Relaxed surfaces of NiPtSi (P4/nmm)

Miller indices refer to the conventional cell with roughly a = 3.6 Å, c = 6.0 Å. A slab's termination, or an adsorbate's site, needn't be the most stable one. Unless it was free, the lattice is the bulk crystal's, which may come from another functional.

A (111) slab (8 Ni, 8 Pt and 8 Si atoms), relaxed in r2SCAN:
24
Lattice="5.0251 0 0 2.5125 6.51 0 0 0 22.3608" pbc="T T F"
Si 2.513 6.4 7.257
Pt 2.513 0.486 7.441
Ni 3.794 4.583 7.711
Ni 6.257 4.583 7.711
Pt 5.025 2.118 8.04
Si 2.513 2.74 8.166
Si 5.025 5.465 9.401
Pt 2.513 6.072 9.758
Ni 3.751 3.59 10.003
Ni 6.299 3.59 10.003
Pt 2.513 1.12 10.422
Si 5.025 1.786 10.574
Si 2.513 4.446 11.787
Pt 5.025 5.112 11.939
Ni 1.239 2.642 12.358
Ni 3.786 2.642 12.358
Pt 5.025 0.16 12.603
Si 2.513 0.767 12.96
Si 5.025 3.492 14.195
Pt 2.513 4.114 14.321
Ni 1.281 1.649 14.65
Ni 3.744 1.649 14.65
Pt 5.025 5.746 14.92
Si 2.513 6.342 15.104

A (111) slab with H added as an adsorbate (1 H, 16 Ni, 16 Pt and 16 Si atoms), relaxed in r2SCAN with the first 24 atoms held:
49
Lattice="2.5125 6.51 0 -7.5376 6.51 0 0 0 22.3608" pbc="T T F"
Si -2.513 6.4 6.007
Si -5.025 12.91 6.007
Pt -5.025 6.996 6.191
Pt 0 6.996 6.191
Ni -3.794 4.583 6.461
Ni -1.232 4.583 6.461
Ni 1.232 4.583 6.461
Ni -3.744 11.093 6.461
Pt 0 2.118 6.79
Pt -2.513 8.628 6.79
Si -2.513 2.74 6.916
Si -5.025 9.25 6.916
Si -5.025 5.465 8.151
Si 0 5.465 8.151
Pt -2.513 6.072 8.508
Pt -5.025 12.582 8.508
Ni -3.751 3.59 8.753
Ni -1.274 3.59 8.753
Ni 1.274 3.59 8.753
Ni -3.786 10.1 8.753
Pt -5.025 7.63 9.172
Pt 0 7.63 9.172
Si 0 1.786 9.324
Si -2.513 8.296 9.324
Si -2.513 4.443 10.536
Si -5.029 10.954 10.532
Pt -5.028 5.107 10.681
Pt -0.003 5.113 10.689
Ni -1.24 2.635 11.105
Ni -6.302 9.151 11.113
Ni -3.751 9.151 11.116
Ni -1.276 9.151 11.108
Pt 0.016 0.163 11.365
Pt -2.531 6.669 11.367
Si -5.026 7.28 11.691
Si -0.004 7.276 11.707
Si -0.002 3.479 12.954
Si -2.514 9.976 12.962
Pt -2.51 4.105 13.069
Pt -5.03 10.641 13.056
Ni -1.281 1.648 13.4
Ni -6.262 8.124 13.436
Ni -3.787 8.113 13.438
Ni -1.23 8.155 13.404
Pt -5.029 5.704 13.634
Pt 0.001 5.733 13.662
Si -2.466 6.318 13.868
Si -5.068 12.84 13.875
H -5.025 8.312 14.427

A (111) slab with H added as an adsorbate (1 H, 16 Ni, 16 Pt and 16 Si atoms), relaxed in r2SCAN with the first 24 atoms held:
49
Lattice="2.5125 6.51 0 -7.5376 6.51 0 0 0 22.3608" pbc="T T F"
Si -2.513 6.4 6.007
Si -5.025 12.91 6.007
Pt -5.025 6.996 6.191
Pt 0 6.996 6.191
Ni -3.794 4.583 6.461
Ni -1.232 4.583 6.461
Ni 1.232 4.583 6.461
Ni -3.744 11.093 6.461
Pt 0 2.118 6.79
Pt -2.513 8.628 6.79
Si -2.513 2.74 6.916
Si -5.025 9.25 6.916
Si -5.025 5.465 8.151
Si 0 5.465 8.151
Pt -2.513 6.072 8.508
Pt -5.025 12.582 8.508
Ni -3.751 3.59 8.753
Ni -1.274 3.59 8.753
Ni 1.274 3.59 8.753
Ni -3.786 10.1 8.753
Pt -5.025 7.63 9.172
Pt 0 7.63 9.172
Si 0 1.786 9.324
Si -2.513 8.296 9.324
Si -2.513 4.435 10.535
Si -5.026 10.955 10.527
Pt -0.006 5.107 10.691
Pt -5.022 5.096 10.817
Ni -1.238 2.627 11.103
Ni -1.267 9.133 11.105
Ni -6.309 9.159 11.095
Ni -3.754 9.151 11.099
Pt 0.001 0.144 11.368
Pt -2.515 6.656 11.365
Si -5.031 7.315 11.67
Si 0.001 7.268 11.707
Si -2.512 9.978 12.934
Si 0 3.464 12.952
Pt -2.48 4.095 13.067
Pt -5.057 10.59 13.071
Ni -1.276 1.633 13.401
Ni -6.265 8.125 13.389
Ni -3.786 8.131 13.388
Ni -1.223 8.161 13.406
Pt -5.026 5.706 13.713
Pt -0.001 5.722 13.666
Si -2.462 6.326 13.838
Si -5.067 12.824 13.843
H -5.025 5.833 15.274

A (111) slab with S added as an adsorbate (16 Ni, 16 Pt, 1 S and 16 Si atoms), relaxed in r2SCAN with the first 24 atoms held:
49
Lattice="2.5125 6.51 0 -7.5376 6.51 0 0 0 22.3608" pbc="T T F"
Si -2.513 6.4 6.007
Si -5.025 12.91 6.007
Pt -5.025 6.996 6.191
Pt 0 6.996 6.191
Ni -3.794 4.583 6.461
Ni -1.232 4.583 6.461
Ni 1.232 4.583 6.461
Ni -3.744 11.093 6.461
Pt 0 2.118 6.79
Pt -2.513 8.628 6.79
Si -2.513 2.74 6.916
Si -5.025 9.25 6.916
Si -5.025 5.465 8.151
Si 0 5.465 8.151
Pt -2.513 6.072 8.508
Pt -5.025 12.582 8.508
Ni -3.751 3.59 8.753
Ni -1.274 3.59 8.753
Ni 1.274 3.59 8.753
Ni -3.786 10.1 8.753
Pt -5.025 7.63 9.172
Pt 0 7.63 9.172
Si 0 1.786 9.324
Si -2.513 8.296 9.324
Si -2.512 4.458 10.534
Si -5.029 10.962 10.521
Pt -5.039 5.107 10.74
Pt -0.006 5.118 10.695
Ni -1.237 2.643 11.092
Ni -1.267 9.149 11.093
Ni -6.296 9.157 11.089
Ni -3.749 9.152 11.121
Pt 0.005 0.166 11.365
Pt -2.535 6.664 11.414
Si -5.006 7.307 11.682
Si 0.018 7.285 11.694
Si 0.003 3.501 12.919
Si -2.502 10.019 12.906
Pt -5.047 10.634 13.047
Pt -2.508 4.153 13.058
Ni -1.264 1.679 13.394
Ni -6.258 8.187 13.379
Ni -3.749 8.177 13.427
Ni -1.181 8.203 13.368
Pt -5.17 5.731 13.676
Pt 0.074 5.735 13.694
Si -5.064 12.874 13.879
Si -2.269 6.323 13.956
S -3.853 6.973 15.273

A (111) slab with S added as an adsorbate (16 Ni, 16 Pt, 1 S and 16 Si atoms), relaxed in r2SCAN with the first 24 atoms held:
49
Lattice="2.5125 6.51 0 -7.5376 6.51 0 0 0 22.3608" pbc="T T F"
Si -2.513 6.4 6.007
Si -5.025 12.91 6.007
Pt -5.025 6.996 6.191
Pt 0 6.996 6.191
Ni -3.794 4.583 6.461
Ni -1.232 4.583 6.461
Ni 1.232 4.583 6.461
Ni -3.744 11.093 6.461
Pt 0 2.118 6.79
Pt -2.513 8.628 6.79
Si -2.513 2.74 6.916
Si -5.025 9.25 6.916
Si -5.025 5.465 8.151
Si 0 5.465 8.151
Pt -2.513 6.072 8.508
Pt -5.025 12.582 8.508
Ni -3.751 3.59 8.753
Ni -1.274 3.59 8.753
Ni 1.274 3.59 8.753
Ni -3.786 10.1 8.753
Pt -5.025 7.63 9.172
Pt 0 7.63 9.172
Si 0 1.786 9.324
Si -2.513 8.296 9.324
Si -2.51 4.443 10.525
Si -5.031 10.951 10.528
Pt -5.03 5.088 10.744
Pt -0.004 5.116 10.697
Ni -1.242 2.638 11.106
Ni -6.305 9.148 11.124
Ni -3.753 9.138 11.127
Ni -1.266 9.142 11.105
Pt 0.02 0.164 11.354
Pt -2.538 6.664 11.365
Si -5.027 7.294 11.669
Si -0.001 7.282 11.706
Si 0.003 3.475 12.938
Si -2.51 9.98 12.928
Pt -5.041 10.619 13.044
Pt -2.494 4.105 13.067
Ni -1.276 1.654 13.399
Ni -1.213 8.179 13.41
Ni -6.272 8.121 13.473
Ni -3.761 8.107 13.477
Pt -5.049 5.708 13.642
Pt 0.011 5.717 13.655
Si -2.38 6.316 13.837
Si 2.413 6.312 13.837
S -5.019 7.636 15.165

A (111) slab with S added as an adsorbate (16 Ni, 16 Pt, 1 S and 16 Si atoms), relaxed in r2SCAN with the first 24 atoms held:
49
Lattice="2.5125 6.51 0 -7.5376 6.51 0 0 0 22.3608" pbc="T T F"
Si -2.513 6.4 6.007
Si -5.025 12.91 6.007
Pt -5.025 6.996 6.191
Pt 0 6.996 6.191
Ni -3.794 4.583 6.461
Ni -1.232 4.583 6.461
Ni 1.232 4.583 6.461
Ni -3.744 11.093 6.461
Pt 0 2.118 6.79
Pt -2.513 8.628 6.79
Si -2.513 2.74 6.916
Si -5.025 9.25 6.916
Si -5.025 5.465 8.151
Si 0 5.465 8.151
Pt -2.513 6.072 8.508
Pt -5.025 12.582 8.508
Ni -3.751 3.59 8.753
Ni -1.274 3.59 8.753
Ni 1.274 3.59 8.753
Ni -3.786 10.1 8.753
Pt -5.025 7.63 9.172
Pt 0 7.63 9.172
Si 0 1.786 9.324
Si -2.513 8.296 9.324
Si -2.52 4.445 10.513
Si -5.016 10.963 10.528
Pt -5.031 5.122 10.697
Pt 0.01 5.108 10.67
Ni -1.239 2.661 11.121
Ni -6.292 9.15 11.092
Ni -3.754 9.131 11.091
Ni -1.278 9.158 11.132
Pt -0.041 0.175 11.381
Pt -2.474 6.629 11.438
Si -5.031 7.29 11.712
Si -0.006 7.288 11.674
Si 0.048 3.497 12.912
Si -2.555 10.006 12.919
Pt -5.02 10.618 13.069
Pt -2.491 4.191 13.164
Ni -1.247 1.627 13.438
Ni -6.27 8.166 13.405
Ni -3.819 8.188 13.418
Ni -1.277 8.094 13.461
Pt 0.082 5.72 13.605
Pt -5.071 5.741 13.653
Si -2.646 6.369 13.926
Si -4.982 12.827 13.88
S -2.513 2.534 14.891
